Relaxed point defects in BaMg8Al4 (I4/mmm)

Each is one defect in a periodic cell, named by the atoms that it adds and removes. Nearby atoms may have rearranged, and its site needn't be the most stable one. Unless it was free, the lattice is the bulk crystal's, which may come from another functional.

One interstitial Cl atom (Al20Ba5ClMg40), relaxed in r2SCAN with the lattice free:
66
Lattice="0 -10.1457 0 -5.0729 5.0729 14.3808 -20.2915 0.0001 28.7616" pbc="T T T"
Mg -1.472 -5.086 2.904
Al -2.528 -7.619 4.309
Al -2.528 -2.552 4.309
Mg -3.579 -0.013 5.723
Mg -2.8 -5.086 5.765
Mg -5.061 -8.676 8.626
Ba -5.061 -5.086 8.609
Mg -5.061 -1.495 8.626
Mg -6.545 -0.013 11.444
Mg -7.316 -5.086 11.487
Mg -5.061 -2.831 11.487
Mg -5.061 2.806 11.487
Al -7.583 -7.607 12.93
Al -7.583 -2.564 12.93
Mg -10.134 -7.647 14.364
Mg -8.601 -5.086 14.364
Mg -10.134 -2.524 14.364
Cl -10.134 -0.013 14.364
Mg -7.623 -0.013 14.364
Al -7.583 -2.564 15.799
Al -7.583 2.538 15.799
Mg -7.316 -5.086 17.242
Mg -10.134 -6.569 17.285
Mg -10.134 -3.602 17.285
Ba -10.134 -0.013 17.346
Al -12.668 -7.625 18.69
Al -12.668 -2.546 18.69
Mg -11.617 -5.086 20.103
Mg -10.134 -2.274 20.146
Mg -12.396 -0.013 20.146
Mg -10.134 2.249 20.145
Al -12.671 -2.549 21.555
Al -12.671 2.524 21.555
Mg -15.207 -7.347 22.964
Mg -12.946 -5.086 22.964
Mg -15.207 -2.824 22.964
Mg -13.725 -0.013 23.006
Al -12.674 -2.552 24.42
Al -12.674 2.527 24.42
Ba -15.207 -5.086 25.763
Mg -15.207 -1.496 25.825
Mg -15.207 1.471 25.825
Mg -18.026 -0.013 25.868
Al -17.758 -7.637 27.311
Al -17.758 -2.534 27.311
Mg -20.28 -6.619 28.745
Mg -17.719 -5.086 28.745
Mg -20.28 -3.552 28.745
Ba -20.28 -0.013 28.745
Mg -16.741 -0.013 28.745
Al -17.758 -2.534 30.18
Al -17.758 2.509 30.18
Mg -20.28 -7.904 31.623
Mg -20.28 -2.267 31.623
Mg -18.026 -0.013 31.623
Mg -18.797 -5.086 31.665
Mg -20.28 -3.603 34.484
Ba -20.28 -0.013 34.501
Mg -20.28 3.578 34.484
Al -22.817 -2.549 35.936
Al -22.817 2.524 35.936
Mg -22.542 -0.013 37.345
Mg -21.763 -5.086 37.387
Al -22.814 -2.546 38.801
Al -22.814 2.521 38.8
Mg -23.869 -0.013 40.206
